Relaxed crystal structures

NbNI (P4/nmm), relaxed in r2SCAN+rVV10:
{"group": "P4/nmm", "origin": 2, "cell": {"a": 3.675, "c": 8.992}, "sites": [["Nb", "2c", 0.25, 0.25, 0.1078], ["N", "2a", 0.75, 0.25, 0], ["I", "2c", 0.25, 0.25, 0.6848]]}

Ti2Be (P4/nmm), relaxed in r2SCAN+rVV10:
{"group": "P4/nmm", "origin": 2, "cell": {"a": 2.837, "c": 10.915}, "sites": [["Ti", "2c", 0.25, 0.25, 0.2153], ["Be", "2a", 0.75, 0.25, 0], ["Ti", "2c", 0.25, 0.25, 0.5957]]}

Ti2Be (P4/mmm), relaxed in r2SCAN+rVV10:
{"group": "P4/mmm", "cell": {"a": 2.683, "c": 6.2}, "sites": [["Ti", "2g", 0, 0, 0.2714], ["Be", "1c", 0.5, 0.5, 0]]}

KNiAs (P4/nmm), relaxed in r2SCAN+rVV10:
{"group": "P4/nmm", "origin": 2, "cell": {"a": 4.005, "c": 10.1}, "sites": [["As", "2c", 0.25, 0.25, 0.117], ["Ni", "2a", 0.75, 0.25, 0], ["K", "2c", 0.25, 0.25, 0.7122]]}

KNiP (P4/nmm), relaxed in r2SCAN+rVV10:
{"group": "P4/nmm", "origin": 2, "cell": {"a": 3.862, "c": 10.176}, "sites": [["P", "2c", 0.25, 0.25, 0.1077], ["Ni", "2a", 0.75, 0.25, 0], ["K", "2c", 0.25, 0.25, 0.7166]]}

KNiGe (P4/nmm), relaxed in r2SCAN+rVV10:
{"group": "P4/nmm", "origin": 2, "cell": {"a": 4.075, "c": 10.138}, "sites": [["Ge", "2c", 0.25, 0.25, 0.1095], ["Ni", "2a", 0.75, 0.25, 0], ["K", "2c", 0.25, 0.25, 0.7167]]}

NaNiAs (P4/nmm), relaxed in r2SCAN+rVV10:
{"group": "P4/nmm", "origin": 2, "cell": {"a": 4.032, "c": 6.465}, "sites": [["As", "2c", 0.25, 0.25, 0.1874], ["Ni", "2a", 0.75, 0.25, 0], ["Na", "2c", 0.25, 0.25, 0.6572]]}

KFeN (P4/nmm), relaxed in r2SCAN+rVV10:
{"group": "P4/nmm", "origin": 2, "cell": {"a": 3.762, "c": 9.551}, "sites": [["N", "2c", 0.25, 0.25, 0.0386], ["Fe", "2a", 0.75, 0.25, 0], ["K", "2c", 0.25, 0.25, 0.7132]]}

KFeN (P4/nmm), relaxed in r2SCAN+rVV10:
{"group": "P4/nmm", "origin": 2, "cell": {"a": 3.447, "c": 9.946}, "sites": [["N", "2c", 0.25, 0.25, 0.102], ["Fe", "2a", 0.75, 0.25, 0], ["K", "2c", 0.25, 0.25, 0.7224]]}

NaFeN (P4/nmm), relaxed in r2SCAN+rVV10:
{"group": "P4/nmm", "origin": 2, "cell": {"a": 3.369, "c": 8.389}, "sites": [["N", "2c", 0.25, 0.25, 0.1165], ["Fe", "2a", 0.75, 0.25, 0], ["Na", "2c", 0.25, 0.25, 0.6954]]}

RbFeN (P4/nmm), relaxed in r2SCAN+rVV10:
{"group": "P4/nmm", "origin": 2, "cell": {"a": 3.489, "c": 10.526}, "sites": [["N", "2c", 0.25, 0.25, 0.0946], ["Fe", "2a", 0.75, 0.25, 0], ["Rb", "2c", 0.25, 0.25, 0.7269]]}

KRuN (P4/nmm), relaxed in r2SCAN+rVV10:
{"group": "P4/nmm", "origin": 2, "cell": {"a": 3.609, "c": 9.946}, "sites": [["N", "2c", 0.25, 0.25, 0.1065], ["Ru", "2a", 0.75, 0.25, 0], ["K", "2c", 0.25, 0.25, 0.7208]]}

BaFeN (P4/nmm), relaxed in r2SCAN+rVV10:
{"group": "P4/nmm", "origin": 2, "cell": {"a": 3.527, "c": 9.468}, "sites": [["N", "2c", 0.25, 0.25, 0.11], ["Fe", "2a", 0.75, 0.25, 0], ["Ba", "2c", 0.25, 0.25, 0.7194]]}

ThNI (P4/nmm), relaxed in r2SCAN:
{"group": "P4/nmm", "origin": 2, "cell": {"a": 4.119, "c": 9.691}, "sites": [["Th", "2c", 0.25, 0.25, 0.1172], ["N", "2a", 0.75, 0.25, 0], ["I", "2c", 0.25, 0.25, 0.6759]]}
